Relaxed surfaces of BaMgSn (P4/nmm)

Miller indices refer to the conventional cell with roughly a = 4.9 Å, c = 8.2 Å. A slab's termination, or an adsorbate's site, needn't be the most stable one. Unless it was free, the lattice is the bulk crystal's, which may come from another functional.

A (001) slab (4 Ba, 4 Mg and 4 Sn atoms), relaxed in r2SCAN:
12
Lattice="4.9375 0 0 0 4.9375 0 0 0 29.4124" pbc="T T F"
Ba 3.703 3.703 7.953
Sn 1.234 1.234 8.883
Mg 3.703 1.234 10.621
Mg 1.234 3.703 10.621
Sn 3.703 3.703 12.337
Ba 1.234 1.234 13.335
Ba 3.703 3.703 16.078
Sn 1.234 1.234 17.076
Mg 3.703 1.234 18.792
Mg 1.234 3.703 18.792
Sn 3.703 3.703 20.529
Ba 1.234 1.234 21.459
